Relaxed structures: Fm-3m TaC(100) on Fm-3m DyH2(111)

8 cells of TaC(100) on 7 of DyH2(111), with [01-1] along [1-21]; the film is strained by +1.5% and +0.5% in the plane and +0.0% along its normal. The learned potential PET-MAD placed the film on the substrate, for up to three pairs of terminations. DFT then relaxed up to 6 Å on each side of the interface, with the rest of the substrate held and the rest of the film rigid, and the same atoms of each slab alone.

The interface (48 C, 28 Dy, 56 H and 48 Ta atoms), relaxed in r2SCAN+rVV10:
180
Lattice="0 6.3298 0 -12.7907 -3.1649 0 0 0 38.4" pbc="T T F"
H -9.142 -1.051 7.384
H -5.488 -1.051 7.384
H -10.97 2.114 7.384
H -7.315 2.114 7.384
H -3.661 2.114 7.384
H -0.006 2.114 7.384
H -1.833 5.279 7.384
Dy -10.971 -0.003 8.316
Dy -7.316 -0.003 8.316
Dy -3.662 -0.003 8.316
Dy -9.143 3.162 8.316
Dy -5.489 3.162 8.316
Dy -1.835 3.162 8.316
Dy -0.007 6.326 8.316
H -10.975 -2.113 8.996
H -9.148 1.052 8.996
H -5.493 1.052 8.996
H -1.839 1.052 8.996
H -7.321 4.217 8.996
H -3.666 4.217 8.996
H -0.012 4.217 8.996
H -10.972 -0.001 10.505
H -7.317 -0.001 10.505
H -3.663 -0.001 10.505
H -0.009 -0.001 10.505
H -9.145 3.164 10.505
H -5.49 3.164 10.505
H -1.836 3.164 10.505
Dy -10.97 -2.113 11.284
Dy -9.143 1.051 11.284
Dy -5.489 1.052 11.284
Dy -1.834 1.052 11.284
Dy -7.316 4.216 11.284
Dy -3.661 4.216 11.284
Dy -0.007 4.216 11.284
H -9.144 -1.056 12.031
H -5.49 -1.056 12.031
H -10.972 2.109 12.031
H -7.317 2.109 12.031
H -3.663 2.109 12.031
H -0.008 2.109 12.031
H -1.835 5.274 12.031
H -10.955 -2.098 13.509
H -9.14 1.071 13.507
H -5.506 1.068 13.509
H -1.834 1.06 13.511
H -7.32 4.234 13.508
H -3.666 4.193 13.523
H -0.003 4.195 13.523
Dy -12.787 -1.106 14.245
Dy -5.517 -1.035 14.229
Dy -10.944 2.13 14.23
Dy -3.673 2.058 14.244
Dy -1.835 5.297 14.194
Dy -9.145 -1.027 14.27
Dy -7.315 2.136 14.271
H -10.98 0.009 15.003
H -7.301 0.019 15.003
H -3.656 -0.034 15.001
H -9.157 3.185 15.002
H -5.479 3.173 15.003
H -1.834 3.151 14.985
H -0.014 6.295 15
H -1.834 5.308 16.44
H -12.782 -1.182 16.5
H -5.478 -1.051 16.482
H -9.125 -0.998 16.505
H -3.674 1.983 16.5
H -10.984 2.117 16.482
H -7.333 2.17 16.508
H -3.662 4.156 16.562
H -0.003 4.156 16.564
Dy -10.968 0.001 17.239
Dy -1.831 3.141 17.198
Dy -9.309 3.162 17.248
Dy -5.485 3.165 17.237
Dy -3.591 -0.12 17.293
Dy -7.151 -0.003 17.251
Dy -0.079 6.211 17.292
H -11.166 -2.021 17.942
H -5.295 1.143 17.942
H -1.835 1.12 17.933
H -8.73 1.234 17.991
H -7.74 4.404 17.996
C -3.432 3.014 19.596
C -0.244 3.014 19.595
C -9.878 -0.168 19.744
C -6.589 2.996 19.745
C -6.661 -0.159 19.775
C -3.444 -0.155 19.773
C -9.806 3.007 19.774
C -0.233 6.176 19.772
Ta -11.408 -1.753 19.93
Ta -8.182 -1.78 19.926
Ta -8.284 1.386 19.926
Ta -5.058 1.412 19.931
Ta -1.838 1.421 19.919
Ta -1.839 4.615 19.94
Ta -11.434 1.452 19.957
Ta -5.033 4.617 19.958
Ta -9.83 -0.175 22.032
Ta -6.65 -0.153 22.043
Ta -3.43 -0.142 22.043
C -11.433 1.422 22.046
Ta -9.813 3.011 22.042
Ta -6.64 2.99 22.032
Ta -3.436 2.993 22.018
Ta -0.247 2.994 22.017
C -5.034 4.589 22.047
C -1.837 4.591 22.039
Ta -0.239 6.187 22.043
C -11.427 -1.738 22.058
C -8.227 -1.744 22.066
C -8.238 1.418 22.064
C -5.039 1.425 22.057
C -1.838 1.431 22.053
Ta -11.433 -1.748 24.235
Ta -8.233 -1.746 24.243
Ta -11.428 1.428 24.232
Ta -8.233 1.421 24.242
Ta -5.034 1.42 24.235
Ta -1.839 1.42 24.233
Ta -5.036 4.592 24.233
Ta -1.836 4.597 24.226
C -9.836 -0.162 24.27
C -6.636 -0.163 24.273
C -3.437 -0.158 24.273
C -9.829 3.004 24.273
C -6.63 3.004 24.27
C -3.434 3.007 24.256
C -0.241 3.007 24.256
C -0.239 6.171 24.273
C -11.43 -1.742 26.476
C -8.233 -1.742 26.476
Ta -9.832 -0.159 26.476
Ta -6.634 -0.159 26.476
Ta -3.436 -0.159 26.476
C -11.43 1.423 26.476
C -8.233 1.423 26.476
C -5.035 1.423 26.476
C -1.837 1.423 26.476
Ta -9.832 3.006 26.476
Ta -6.634 3.006 26.476
Ta -3.436 3.006 26.476
Ta -0.238 3.006 26.476
C -5.035 4.588 26.476
C -1.837 4.588 26.476
Ta -0.238 6.171 26.476
Ta -11.43 -1.742 28.643
Ta -8.232 -1.742 28.643
Ta -11.43 1.423 28.643
Ta -8.232 1.423 28.643
Ta -5.034 1.423 28.643
Ta -1.837 1.423 28.643
Ta -5.034 4.588 28.643
Ta -1.837 4.588 28.643
C -9.83 -0.159 28.718
C -6.633 -0.159 28.718
C -3.435 -0.159 28.718
C -9.83 3.006 28.718
C -6.633 3.006 28.718
C -3.435 3.006 28.718
C -0.237 3.006 28.718
C -0.237 6.171 28.718
Ta -9.827 -0.155 30.771
Ta -6.63 -0.155 30.771
Ta -3.432 -0.155 30.771
Ta -9.827 3.009 30.771
Ta -6.63 3.009 30.771
Ta -3.432 3.009 30.771
Ta -0.234 3.009 30.771
Ta -0.234 6.174 30.771
C -11.427 -1.739 30.986
C -8.229 -1.739 30.986
C -11.427 1.425 30.986
C -8.229 1.425 30.986
C -5.031 1.425 30.986
C -1.833 1.425 30.986
C -5.031 4.59 30.986
C -1.833 4.59 30.986

The strained slab of Fm-3m TaC(100) alone (48 C and 48 Ta atoms), relaxed in r2SCAN+rVV10:
96
Lattice="0 6.3298 0 -12.7907 -3.1649 0 0 0 25.6" pbc="T T F"
C -9.832 -0.156 7.195
C -6.634 -0.156 7.195
C -3.436 -0.156 7.195
C -9.832 3.009 7.195
C -6.634 3.009 7.195
C -3.436 3.009 7.195
C -0.238 3.009 7.195
C -0.238 6.174 7.195
Ta -11.43 -1.738 7.385
Ta -8.233 -1.738 7.385
Ta -11.43 1.427 7.385
Ta -8.233 1.427 7.385
Ta -5.035 1.427 7.385
Ta -1.837 1.427 7.385
Ta -5.035 4.592 7.385
Ta -1.837 4.592 7.385
C -11.43 -1.738 9.449
C -8.233 -1.738 9.449
C -11.43 1.427 9.449
C -8.233 1.427 9.449
C -5.035 1.427 9.449
C -1.837 1.427 9.449
C -5.035 4.592 9.449
C -1.837 4.592 9.449
Ta -9.832 -0.156 9.503
Ta -6.634 -0.156 9.503
Ta -3.436 -0.156 9.503
Ta -9.832 3.009 9.503
Ta -6.634 3.009 9.503
Ta -3.436 3.009 9.503
Ta -0.238 3.009 9.503
Ta -0.238 6.174 9.503
Ta -11.43 -1.738 11.661
Ta -8.233 -1.738 11.661
C -9.832 -0.155 11.708
C -6.634 -0.155 11.708
C -3.436 -0.155 11.708
Ta -11.43 1.427 11.661
Ta -8.233 1.427 11.661
Ta -5.035 1.427 11.661
Ta -1.837 1.427 11.661
C -9.832 3.01 11.708
C -6.634 3.01 11.708
C -3.436 3.01 11.708
C -0.238 3.01 11.708
Ta -5.035 4.592 11.661
Ta -1.837 4.592 11.661
C -0.238 6.175 11.708
C -11.43 -1.738 13.907
C -8.233 -1.738 13.907
Ta -9.832 -0.155 13.907
Ta -6.634 -0.155 13.907
Ta -3.436 -0.155 13.907
C -11.43 1.427 13.907
C -8.233 1.427 13.907
C -5.035 1.427 13.907
C -1.837 1.427 13.907
Ta -9.832 3.009 13.907
Ta -6.634 3.009 13.907
Ta -3.436 3.009 13.907
Ta -0.238 3.009 13.907
C -5.035 4.592 13.907
C -1.837 4.592 13.907
Ta -0.238 6.174 13.907
Ta -11.43 -1.738 16.074
Ta -8.232 -1.738 16.074
C -9.83 -0.156 16.15
C -6.633 -0.155 16.15
C -3.435 -0.156 16.15
Ta -11.43 1.426 16.074
Ta -8.232 1.426 16.074
Ta -5.034 1.426 16.074
Ta -1.837 1.426 16.074
C -9.83 3.009 16.15
C -6.633 3.009 16.15
C -3.435 3.009 16.15
C -0.237 3.009 16.15
Ta -5.034 4.591 16.074
Ta -1.837 4.591 16.074
C -0.237 6.174 16.15
Ta -9.827 -0.152 18.203
Ta -6.63 -0.152 18.203
Ta -3.432 -0.152 18.203
Ta -9.827 3.013 18.203
Ta -6.63 3.013 18.203
Ta -3.432 3.013 18.203
Ta -0.234 3.013 18.203
Ta -0.234 6.178 18.203
C -11.427 -1.736 18.418
C -8.229 -1.736 18.418
C -11.427 1.429 18.418
C -8.229 1.429 18.418
C -5.031 1.429 18.418
C -1.833 1.429 18.418
C -5.031 4.594 18.418
C -1.833 4.594 18.418
